Relaxed surfaces of MnTiO3 (R-3)

Miller indices refer to the conventional cell with roughly a = 5.1 Å, c = 14.3 Å. A slab's termination, or an adsorbate's site, needn't be the most stable one. Unless it was free, the lattice is the bulk crystal's, which may come from another functional.

A (0001) slab with CO added as an adsorbate (1 C, 4 Mn, 13 O and 4 Ti atoms, net moment 2 μB), relaxed in RPBE with the first 11 atoms held:
22
Lattice="5.1881 0 0 -2.5941 4.4931 0 0 0 23.6773" pbc="T T F"
Mn 0 0 6.657
O 3.279 0.031 7.052
O 0.982 1.638 7.052
O 3.522 2.824 7.052
Ti 0 2.995 7.899
Ti 2.594 1.498 8.389
O -0.904 1.652 9.284
O 1.615 2.884 9.284
O -0.711 4.45 9.284
Mn 0 0 10.245
Mn 0 2.995 10.933
O 3.304 3.035 11.845
O 3.599 0.122 11.916
O 0.916 1.371 11.917
Ti 2.593 1.509 12.806
Ti -0.004 0.045 13.24
O 1.644 0.231 14.158
O 4.196 1.268 14.236
O 2.28 2.95 14.206
Mn -1.103 2.986 14.925
C 0.178 3.123 16.305
O 0.851 3.217 17.244

A (0001) slab with CO added as an adsorbate (1 C, 4 Mn, 13 O and 4 Ti atoms), relaxed in RPBE with the first 11 atoms held:
22
Lattice="5.1881 0 0 -2.5941 4.4931 0 0 0 23.6773" pbc="T T F"
Mn 0 0 6.657
O 3.279 0.031 7.052
O 0.982 1.638 7.052
O 3.522 2.824 7.052
Ti 0 2.995 7.899
Ti 2.594 1.498 8.389
O -0.904 1.652 9.284
O 1.615 2.884 9.284
O -0.711 4.45 9.284
Mn 0 0 10.245
Mn 0 2.995 10.933
O 3.583 0.127 11.879
O 0.912 1.328 11.878
O 3.289 3.04 11.878
Ti 2.594 1.498 12.765
Ti 0.001 0.001 13.27
O 1.692 0.105 14.094
O 4.253 1.413 14.094
O 1.837 2.978 14.092
Mn 0 2.996 14.798
C -0.054 2.96 16.9
O -0.146 2.905 18.042

A (0001) slab with H2O added as an adsorbate (2 H, 4 Mn, 13 O and 4 Ti atoms), relaxed in RPBE with the first 11 atoms held:
23
Lattice="5.1881 0 0 -2.5941 4.4931 0 0 0 23.6773" pbc="T T F"
Mn 0 0 6.657
O 3.279 0.031 7.052
O 0.982 1.638 7.052
O 3.522 2.824 7.052
Ti 0 2.995 7.899
Ti 2.594 1.498 8.389
O -0.904 1.652 9.284
O 1.615 2.884 9.284
O -0.711 4.45 9.284
Mn 0 0 10.245
Mn 0 2.995 10.933
O 3.577 0.112 11.895
O 0.905 1.343 11.896
O 3.305 3.037 11.892
Ti 2.596 1.497 12.795
Ti 0.005 0.004 13.265
O 1.661 0.176 14.127
O 4.204 1.342 14.142
O 1.927 2.964 14.134
Mn -0.022 2.99 14.602
H 1.778 3.203 16.225
O 0.955 3.278 16.756
H 0.908 4.222 16.985

A (0001) slab (4 Mn, 12 O and 4 Ti atoms), relaxed in RPBE with the first 11 atoms held:
20
Lattice="5.1881 0 0 -2.5941 4.4931 0 0 0 23.6773" pbc="T T F"
Mn 0 0 6.657
O 3.279 0.031 7.052
O 0.982 1.638 7.052
O 3.522 2.824 7.052
Ti 0 2.995 7.899
Ti 2.594 1.498 8.389
O -0.904 1.652 9.284
O 1.615 2.884 9.284
O -0.711 4.45 9.284
Mn 0 0 10.245
Mn 0 2.995 10.933
O 3.575 0.109 11.895
O 0.903 1.341 11.896
O 3.306 3.039 11.895
Ti 2.594 1.498 12.79
Ti 2.594 4.492 13.278
O 1.667 0.17 14.125
O 4.206 1.356 14.126
O 1.909 2.961 14.124
Mn 0 2.994 14.52
